Crystal record: AuInF5 (P4/n)

This crystal was built from AuBF5 (P4/n; itself a constructed crystal) by replacing B by In.

Method
We optimised the atoms and lattice with plane-wave r2SCAN+D3(BJ) in our DFT code, keeping the symmetry. For comparison we relaxed it with the hybrid HSE06+D3(BJ) (our DFT code) and rVV10 (our DFT code).

Computing times, on virtual CPUs of a shared Intel Xeon server
Method | k-points | One run
r2SCAN+D3(BJ) (our DFT code) | 4×4×6 | 75 s on 1 CPU
r2SCAN+D3(BJ) (VASP) | 4×4×6 | not given
rVV10 (our DFT code) | 4×4×6 | 50 s on 1 CPU
r2SCAN-L (VASP) | 4×4×6 | not given
r2SCAN+D3(BJ)-ATM+SOC (our DFT code) | 4×4×6 | 3.7 min on 2 CPUs
HSE06+D3(BJ) (our DFT code) | 4×4×6 | 1.8 min on 4 CPUs
One run is the wall time to compute the 14-atom cell from scratch, at fixed geometry with those k-points, plus any analysis of its bands, orbitals and charges, which differs between methods.

An atom moved by 1.5 Å as the cell relaxed, so its bonds may not be those that it was built with. A machine-learned potential finds that this structure, once disturbed, distorts and gains at least 86 meV per atom. HSE06+D3(BJ) (our DFT code): In tests on layered crystals, this functional made a layer's own lattice about 1% too small, and put the layers about 3% too close. HSE06+D3(BJ) tends to make a metal's bands too wide and its moments too large, so a GGA is often nearer to measurement. The density of states is a broadened average over interpolated bands, and can be 20% or more from the value at the Fermi level itself. A review of the runs doubts the band gap and density of states, as a missing or small moment may come from starting with too little spin, or none. A review of the runs doubts the density of states from r2SCAN+D3(BJ) (our DFT code), rVV10 (our DFT code), r2SCAN-L (VASP) and r2SCAN+D3(BJ)-ATM+SOC (our DFT code), as the average over energy may be far from the value at the Fermi level itself, and can even change the other way.

Structure
The crystal is tetragonal (P4/n). Its primitive cell in POSCAR format:
AuInF5
1.0
7.1333 0 0
0 7.1333 0
0 0 4.1078
In F Au
2 10 2
Direct
0.5 0.5 0
0 0 0
0.5 0 0.841
0 0.5 0.159
0.3072 0.6187 0.7159
0.1928 0.8813 0.2841
0.8813 0.8072 0.7159
0.6187 0.6928 0.2841
0.6928 0.3813 0.7159
0.8072 0.1187 0.2841
0.1187 0.1928 0.7159
0.3813 0.3072 0.2841
0.5 0 0.3425
0 0.5 0.6575

Stability
At 0 K, rVV10 finds it unstable, with imaginary vibration at the zone centre (down to 37i cm⁻¹).

Properties
Property | r2SCAN+D3(BJ) | HSE06+D3(BJ) | rVV10
Formation energy (eV/atom) | −1.763 | −1.567 | −1.671
Volume per atom (Å³) | 14.93 | 15.89 | 15.45
Density of states within 0.4 eV of E_F (states/eV per atom) | 0.18 | 0.08 | 0.31
Highest phonon at Γ (cm⁻¹) | n/a | n/a | 518

It has no band gap in r2SCAN+D3(BJ), and the states at the Fermi level are mainly Au d and F p. It has none in HSE06+D3(BJ) either. With 5×5×8 k-points in place of 4×4×6, r2SCAN+D3(BJ) gives a density of states within 0.4 eV of E_F of 0.15 states/eV per atom.